Relaxed structures from a DFT study of Al on Ga's site next to a vacancy of Ga in GaN (P63mc)

They can include metastable forms, forms that only their symmetry keeps from distorting, and reference structures, such as a clean host or a free molecule. Many lattices were held, and may come from another functional. Learned potentials proposed many of the starting structures, and made any amorphous part.

A supercell with the defect (1 Al, 76 Ga and 78 N atoms, charge -1, net moment 2 μB), relaxed in HSE06:
155
Lattice="11.1438 -2.7574 5.1846 -1.592 -8.2721 10.3692 6.3679 -5.5148 -10.3692" pbc="T T T"
N 7.962 -6.436 -8.417
Ga 6.374 -7.363 -7.783
N 12.523 -7.474 -5.906
N 6.369 -7.356 -5.824
N 9.551 -7.341 -5.822
N 4.784 -4.602 -5.823
Ga 6.368 -9.194 -5.182
Ga 9.558 -9.184 -5.187
Ga 4.774 -6.439 -5.182
Ga 7.953 -6.43 -5.188
Ga 11.127 -6.376 -5.171
N 6.369 -9.192 -3.23
N 9.553 -9.19 -3.232
N 12.736 -9.204 -3.228
N 15.925 -9.211 -3.227
N 4.773 -6.437 -3.231
N 7.955 -6.433 -3.233
N 11.134 -6.426 -3.227
N 3.181 -3.678 -3.242
N 6.366 -3.676 -3.233
N 14.322 -6.437 -2.971
Ga 4.768 -10.117 -2.586
Ga 7.957 -10.112 -2.591
Ga 11.138 -10.12 -2.591
Ga 14.336 -10.115 -2.585
Ga 6.363 -7.356 -2.591
Ga 9.542 -7.352 -2.591
Ga 12.691 -7.38 -2.588
Ga 15.964 -7.381 -2.613
Ga 4.772 -4.598 -2.598
Ga 7.959 -4.594 -2.596
N 6.393 -12.863 -0.632
N 4.774 -10.111 -0.637
N 7.963 -10.107 -0.637
N 11.144 -10.112 -0.641
N 14.326 -10.113 -0.634
N 6.373 -7.353 -0.638
N 9.553 -7.352 -0.639
N 12.725 -7.362 -0.631
N 3.205 -7.341 -0.632
N 4.782 -4.59 -0.644
N 7.963 -4.596 -0.645
N 11.145 -4.592 -0.645
N 3.186 -1.843 -0.642
Ga 4.73 -11.966 -0.018
Ga 11.149 -11.954 0.005
Ga 14.326 -11.954 0.014
Ga 7.966 -11.949 0
Ga 6.354 -9.199 -0.004
Ga 9.553 -9.193 0.004
Ga 12.733 -9.202 0.013
Ga 4.778 -6.433 -0.003
Ga 7.96 -6.434 0
Ga 11.14 -6.427 0.004
Ga 14.328 -6.432 -0.019
Ga 3.184 -3.681 -0.004
Ga 6.372 -3.675 -0.01
Ga 1.584 -0.915 -0.011
N 9.551 -14.697 1.945
N 11.142 -11.951 1.94
N 6.374 -3.679 1.941
N 9.55 -3.681 1.943
N 14.327 -11.955 1.952
N 4.789 -11.948 1.955
N 7.968 -11.947 1.958
N 3.192 -9.184 1.952
N 6.367 -9.191 1.953
N 9.556 -9.193 1.957
N 12.733 -9.2 1.963
N 1.593 -6.436 1.951
N 4.782 -6.428 1.954
N 7.962 -6.437 1.953
N 11.145 -6.434 1.954
N 3.188 -3.675 1.954
Ga 6.391 -1.824 2.55
Ga 6.376 -12.866 2.583
Ga 9.566 -12.859 2.597
Ga 4.771 -10.113 2.583
Ga 7.96 -10.108 2.589
Ga 11.144 -10.129 2.613
Ga 14.326 -10.128 2.607
Ga 3.189 -7.351 2.58
Ga 6.37 -7.354 2.589
Ga 9.555 -7.355 2.592
Ga 12.736 -7.359 2.592
Ga 1.597 -4.6 2.589
Ga 4.785 -4.59 2.589
Ga 7.968 -4.593 2.588
Ga 11.136 -4.59 2.603
Ga 3.19 -1.832 2.587
Ga 12.731 -12.874 2.678
N 14.419 -15.7 4.529
N 6.374 -12.865 4.545
N 12.675 -12.703 4.54
N 1.583 -10.1 4.535
N 4.771 -10.111 4.544
N 7.95 -10.103 4.544
N 3.182 -7.352 4.541
N 6.367 -7.354 4.545
N 9.551 -7.356 4.546
N 12.743 -7.371 4.546
N 1.598 -4.592 4.546
N 4.776 -4.602 4.546
N 7.968 -4.611 4.543
N 9.58 -12.827 4.56
N 11.115 -10.124 4.569
N 11.16 -4.632 4.551
Ga 14.279 -11.988 5.163
Ga 4.779 -11.948 5.18
Ga 7.966 -11.938 5.18
Al 11.163 -11.943 5.168
Ga 3.178 -9.192 5.176
Ga 6.361 -9.191 5.181
Ga 9.547 -9.191 5.184
Ga 12.734 -9.22 5.173
Ga 1.589 -6.434 5.181
Ga 4.773 -6.441 5.18
Ga 7.966 -6.439 5.182
Ga 11.152 -6.449 5.183
Ga 6.393 -3.719 5.199
Ga 9.561 -3.652 5.171
N 7.956 -11.946 7.136
N 11.127 -11.932 7.089
N 3.179 -9.194 7.133
N 6.362 -9.191 7.134
N 9.542 -9.186 7.14
N 1.589 -6.434 7.134
N 4.773 -6.438 7.134
N 7.958 -6.435 7.137
N 11.147 -6.445 7.14
Ga 12.725 -12.813 7.739
Ga 9.558 -12.852 7.772
Ga 1.585 -10.112 7.773
Ga 4.773 -10.109 7.776
Ga 7.954 -10.107 7.777
Ga 11.137 -10.107 7.763
Ga 3.178 -7.354 7.773
Ga 6.368 -7.354 7.777
Ga 9.551 -7.352 7.779
Ga -0.013 -7.347 7.789
N 4.78 -10.105 9.729
N 7.959 -10.108 9.726
N 11.142 -10.108 9.721
N 3.192 -7.352 9.722
N 6.372 -7.352 9.724
N 9.553 -7.351 9.73
Ga 7.96 -11.943 10.373
Ga 11.14 -11.942 10.372
Ga 3.181 -9.187 10.361
Ga 6.375 -9.184 10.381
Ga 9.549 -9.191 10.375
N 11.14 -11.947 12.324
N 6.375 -9.184 12.324
N 9.551 -9.19 12.314
Ga 7.953 -10.107 13.031
